Relaxed structures: R-3c AlF3(01-12) on Pmc21 AlGaN2(010) [wurtzite (10-10)]

2 cells of AlF3(01-12) on 3 of AlGaN2(010), with [01-1-1] along [001]; the film is strained by +1.8% and −1.7% in the plane and −0.4% along its normal. The learned potential PET-MAD placed the film on the substrate, for up to three pairs of terminations. DFT then relaxed up to 6 Å on each side of the interface, with the rest of the substrate held and the rest of the film rigid, and the same atoms of each slab alone.

The interface (48 Al, 72 F, 24 Ga and 48 N atoms), relaxed in r2SCAN+rVV10:
192
Lattice="0 5.0877 0 -9.4244 0 0 0 0 56" pbc="T T F"
N -6.283 1.965 7.112
N -3.141 1.965 7.112
N 0 1.965 7.112
Ga -6.283 0.17 7.326
Ga -3.142 0.17 7.326
Ga 0 0.17 7.326
Al -7.853 2.531 7.875
Al -4.711 2.531 7.875
Al -1.57 2.531 7.875
N -7.853 4.422 7.981
N -4.712 4.422 7.981
N -1.57 4.422 7.981
N -7.854 1.895 9.716
N -4.713 1.895 9.716
N -1.571 1.895 9.716
Al -7.854 0.012 9.8
Al -4.712 0.012 9.8
Al -1.571 0.012 9.8
Ga -6.283 2.53 10.644
Ga -3.142 2.53 10.644
Ga 0 2.53 10.644
N -6.283 4.499 10.626
N -3.142 4.499 10.626
N 0 4.499 10.626
Ga -6.283 0.002 12.484
Ga -3.141 0.002 12.484
Ga 0 0.002 12.484
N -6.283 1.963 12.513
N -3.141 1.963 12.513
N 0 1.963 12.513
Al -7.854 2.544 13.385
Al -4.712 2.544 13.385
Al -1.571 2.544 13.385
N -7.854 4.433 13.422
N -4.712 4.433 13.422
N -1.571 4.433 13.422
N -7.854 1.889 15.15
N -4.712 1.889 15.15
N -1.571 1.889 15.15
Al -7.854 0 15.187
Al -4.712 0 15.187
Al -1.571 0 15.187
Ga -6.283 2.546 16.088
Ga -3.141 2.546 16.088
Ga 0 2.546 16.088
N -6.283 4.507 16.059
N -3.141 4.507 16.059
N 0 4.507 16.059
Ga -6.283 0.002 17.919
Ga -3.141 0.002 17.919
Ga 0 0.002 17.919
N -6.283 1.963 17.948
N -3.141 1.963 17.948
N 0 1.963 17.948
Al -7.854 2.544 18.82
Al -4.712 2.544 18.82
Al -1.571 2.544 18.82
N -7.854 4.433 18.857
N -4.712 4.433 18.857
N -1.571 4.433 18.857
Al -7.854 0 20.622
Al -4.712 0 20.622
Al -1.571 0 20.622
N -7.854 1.889 20.585
N -4.712 1.889 20.585
N -1.571 1.889 20.585
Ga -6.283 2.546 21.523
Ga -3.141 2.546 21.523
Ga 0 2.546 21.523
N -6.283 4.507 21.494
N -3.141 4.507 21.494
N 0 4.507 21.494
N -6.304 1.953 23.349
N -9.405 1.948 23.381
N -3.14 1.95 23.363
Ga -9.4 5.069 23.384
Ga -6.292 5.084 23.366
Ga -3.142 5.071 23.377
Al -7.845 2.544 24.232
Al -1.563 2.545 24.204
Al -4.729 2.552 24.151
N -4.747 4.43 24.312
N -1.554 4.43 24.273
N -7.814 4.435 24.389
N -4.767 1.88 25.887
N -7.819 1.887 26.048
N -1.567 1.874 25.978
Al -4.681 0.01 26.144
Al -1.561 5.075 26.113
Al -7.863 5.086 26.245
Ga -3.157 2.677 26.639
Ga -6.246 2.691 26.686
Ga -0.021 2.674 26.753
N -3.13 4.491 26.836
N -0.018 4.502 26.958
N -6.214 4.496 27.261
F -3.932 1.866 28.2
F -9.38 1.862 28.468
Al -6.183 4.543 29.328
F -7.177 0.958 29.378
F -7.594 3.426 29.444
F -2.68 3.44 29.593
F -2.286 0.882 29.664
Al -3.754 1.971 29.9
F -5.176 3.119 29.88
F -4.825 0.502 29.963
Al -8.533 1.974 29.996
Al -1.422 4.527 30.143
F -9.41 0.422 30.418
F -0.457 3.087 30.477
F -6.599 4.633 31.545
F -3.408 2.061 31.625
F -7.958 2.061 31.664
F -2.066 4.617 31.758
F -5.241 1.137 33.003
F -0.528 1.126 33
F -4.744 3.68 33.001
F -0.063 3.669 33.025
Al -6.193 4.715 33.277
Al -8.525 2.173 33.388
Al -3.848 2.18 33.401
Al -1.475 4.721 33.434
F -7.603 0.669 33.727
F -7.121 3.226 33.735
F -2.897 0.688 33.767
F -2.411 3.207 33.768
F -9.065 2.28 35.105
F -4.352 2.28 35.105
F -5.672 4.825 35.106
F -0.96 4.825 35.106
F -7.125 1.339 36.459
F -2.413 1.339 36.459
F -7.617 3.884 36.46
F -2.905 3.884 36.46
Al -8.549 2.381 36.827
Al -3.836 2.381 36.827
Al -6.192 4.925 36.826
Al -1.48 4.925 36.826
F -4.771 0.88 37.196
F -0.059 0.88 37.196
F -5.259 3.424 37.194
F -0.547 3.424 37.194
F -8.028 2.482 38.549
F -3.316 2.482 38.549
F -6.708 5.026 38.547
F -1.996 5.026 38.547
F -5.261 1.541 39.903
F -0.548 1.541 39.903
F -4.769 4.085 39.902
F -0.057 4.085 39.902
Al -6.192 0.039 40.27
Al -1.48 0.039 40.27
Al -8.549 2.582 40.269
Al -3.836 2.582 40.269
F -7.615 1.082 40.637
F -2.903 1.082 40.637
F -7.127 3.625 40.639
F -2.415 3.625 40.639
F -5.672 0.14 41.991
F -0.96 0.14 41.991
F -9.065 2.683 41.99
F -4.352 2.683 41.99
F -7.125 1.742 43.345
F -2.413 1.742 43.345
F -7.617 4.286 43.346
F -2.905 4.286 43.346
Al -8.553 2.784 43.68
Al -3.841 2.784 43.68
Al -6.199 0.243 43.757
Al -1.487 0.243 43.757
F -4.771 1.291 44.097
F -0.059 1.291 44.097
F -5.253 3.827 44.096
F -0.541 3.827 44.096
F -7.975 2.893 45.372
F -3.263 2.893 45.372
F -6.688 0.342 45.51
F -1.976 0.342 45.51
F -5.266 1.96 46.834
F -0.554 1.96 46.834
F -4.865 4.382 46.864
F -0.153 4.382 46.864
Al -8.54 2.966 47.01
Al -3.827 2.966 47.01
Al -6.225 0.442 47.354
Al -1.512 0.442 47.354
F -7.675 1.546 47.58
F -2.963 1.546 47.58
F -7.288 4.039 47.633
F -2.576 4.039 47.633
F -5.673 0.566 48.925
F -0.96 0.566 48.925

The strained slab of R-3c AlF3(01-12) alone (24 Al and 72 F atoms), relaxed in r2SCAN+rVV10:
96
Lattice="0 5.0877 0 -9.4244 0 0 0 0 34.56" pbc="T T F"
F -9.082 1.892 6.922
F -4.373 1.891 6.922
F -7.091 0.868 8.247
F -7.456 3.468 8.207
F -2.745 3.469 8.21
F -2.378 0.868 8.251
Al -8.529 1.985 8.487
Al -3.817 1.985 8.487
Al -6.212 4.546 8.815
Al -1.5 4.546 8.818
F -4.783 0.471 8.996
F -0.071 0.473 8.998
F -5.174 3.137 8.987
F -0.462 3.136 8.988
F -8.059 2.076 10.321
F -3.348 2.077 10.321
F -6.773 4.618 10.454
F -2.065 4.62 10.456
F -5.258 1.127 11.737
F -0.543 1.126 11.738
F -4.787 3.679 11.729
F -0.075 3.681 11.73
Al -8.547 2.182 12.068
Al -3.837 2.18 12.068
Al -6.195 4.725 12.148
Al -1.484 4.726 12.148
F -7.606 0.699 12.493
F -2.899 0.694 12.49
F -7.135 3.22 12.484
F -2.428 3.224 12.484
F -9.05 2.29 13.834
F -4.338 2.29 13.834
F -5.658 4.835 13.836
F -0.946 4.835 13.836
F -7.111 1.349 15.189
F -2.398 1.349 15.189
F -7.602 3.894 15.19
F -2.89 3.894 15.19
Al -8.534 2.391 15.557
Al -3.822 2.391 15.557
Al -6.178 4.935 15.556
Al -1.466 4.935 15.556
F -4.757 0.89 15.926
F -0.044 0.89 15.926
F -5.244 3.434 15.924
F -0.532 3.434 15.924
F -8.014 2.493 17.279
F -3.302 2.493 17.279
F -6.694 5.036 17.277
F -1.982 5.036 17.277
F -5.246 1.551 18.633
F -0.534 1.551 18.633
F -4.755 4.095 18.632
F -0.042 4.095 18.632
Al -6.178 0.049 19
Al -1.466 0.049 19
Al -8.534 2.592 18.999
Al -3.822 2.592 18.999
F -7.601 1.092 19.367
F -2.888 1.092 19.367
F -7.113 3.635 19.369
F -2.401 3.635 19.369
F -5.658 0.15 20.721
F -0.946 0.15 20.721
F -9.05 2.693 20.72
F -4.338 2.693 20.72
F -7.111 1.752 22.075
F -2.398 1.752 22.075
F -7.602 4.296 22.076
F -2.89 4.296 22.076
Al -8.538 2.794 22.41
Al -3.826 2.794 22.41
Al -6.185 0.253 22.487
Al -1.473 0.253 22.487
F -4.757 1.301 22.827
F -0.045 1.301 22.827
F -5.238 3.837 22.826
F -0.526 3.837 22.826
F -7.961 2.904 24.102
F -3.249 2.904 24.102
F -6.673 0.352 24.24
F -1.961 0.352 24.24
F -5.251 1.97 25.563
F -0.539 1.97 25.563
F -4.851 4.392 25.593
F -0.139 4.392 25.593
Al -8.525 2.976 25.74
Al -3.813 2.976 25.74
Al -6.21 0.452 26.083
Al -1.498 0.452 26.083
F -7.661 1.557 26.31
F -2.948 1.557 26.31
F -7.274 4.049 26.363
F -2.562 4.049 26.363
F -5.658 0.576 27.655
F -0.946 0.576 27.655
